Relaxed surfaces of FeNi4 (Cmmm)

Miller indices refer to the conventional cell with roughly a = 3.5 Å, b = 17.5 Å, c = 3.5 Å. A slab's termination, or an adsorbate's site, needn't be the most stable one. Unless it was free, the lattice is the bulk crystal's, which may come from another functional.

A (151) slab with O added as an adsorbate (Fe8Ni32O, net moment 44.9 μB), relaxed in RPBE with the first 20 atoms held:
41
Lattice="5.0579 0 0 1.2542 10.9271 0 0 0 20.3543" pbc="T T F"
Ni 1.27 2.192 5.863
Ni 3.782 2.194 5.864
Ni 2.522 4.372 5.854
Fe 5.053 4.393 5.866
Ni 1.251 6.556 5.877
Ni 3.779 6.576 5.897
Ni 5.055 8.739 5.859
Ni 2.508 8.753 5.859
Fe 3.78 10.92 5.87
Ni 6.308 10.922 5.864
Ni 1.264 0.732 7.902
Ni 3.791 0.733 7.902
Fe 2.528 2.931 7.859
Ni 5.058 2.915 7.897
Ni 1.258 5.104 7.899
Ni 3.79 5.083 7.88
Ni 2.518 7.284 7.922
Ni 5.047 7.298 7.912
Fe 1.252 9.463 7.852
Ni 3.78 9.469 7.89
Ni 1.259 3.632 9.931
Ni 3.791 3.644 9.921
Ni 5.053 10.199 9.941
Ni 2.529 1.457 9.956
Fe 5.06 1.464 9.991
Ni 2.509 5.845 9.979
Ni 5.038 5.831 9.975
Ni 1.258 8.006 9.959
Fe 3.789 7.993 9.986
Ni 2.529 10.179 9.967
Ni 2.533 4.308 11.93
Ni 0.005 0.016 11.975
Fe 2.534 0.023 11.977
Ni 1.255 2.186 11.984
Ni 3.806 2.165 11.985
Ni 5.062 4.357 11.96
Ni 5.051 8.782 11.956
Fe 1.235 6.512 12.074
Ni 3.824 6.535 12.069
Ni 2.537 8.772 12.061
O 2.492 7.26 13.207

A (151) slab with O added as an adsorbate (Fe8Ni32O, net moment 44.9 μB), relaxed in RPBE with the first 20 atoms held:
41
Lattice="5.0579 0 0 1.2542 10.9271 0 0 0 20.3543" pbc="T T F"
Ni 1.27 2.192 5.863
Ni 3.782 2.194 5.864
Ni 2.522 4.372 5.854
Fe 5.053 4.393 5.866
Ni 1.251 6.556 5.877
Ni 3.779 6.576 5.897
Ni 5.055 8.739 5.859
Ni 2.508 8.753 5.859
Fe 3.78 10.92 5.87
Ni 6.308 10.922 5.864
Ni 1.264 0.732 7.902
Ni 3.791 0.733 7.902
Fe 2.528 2.931 7.859
Ni 5.058 2.915 7.897
Ni 1.258 5.104 7.899
Ni 3.79 5.083 7.88
Ni 2.518 7.284 7.922
Ni 5.047 7.298 7.912
Fe 1.252 9.463 7.852
Ni 3.78 9.469 7.89
Ni 1.261 3.627 9.931
Ni 3.792 3.641 9.925
Ni 5.05 5.826 9.942
Ni 2.521 10.194 9.941
Ni 2.529 1.451 9.961
Fe 5.052 1.452 10.007
Ni 2.517 5.839 9.96
Ni 1.266 8.013 9.969
Fe 3.774 7.996 9.986
Ni 5.05 10.211 9.976
Ni 2.532 4.348 11.948
Ni 1.254 2.234 11.968
Ni 3.801 2.183 11.975
Ni 5.052 4.378 11.965
Fe 1.252 6.505 11.978
Ni 3.775 6.537 11.975
Ni 5.024 8.674 11.956
Fe 2.564 0.038 12.062
Ni 2.487 8.693 12.071
Ni 6.274 10.916 12.074
O 2.577 10.219 13.199
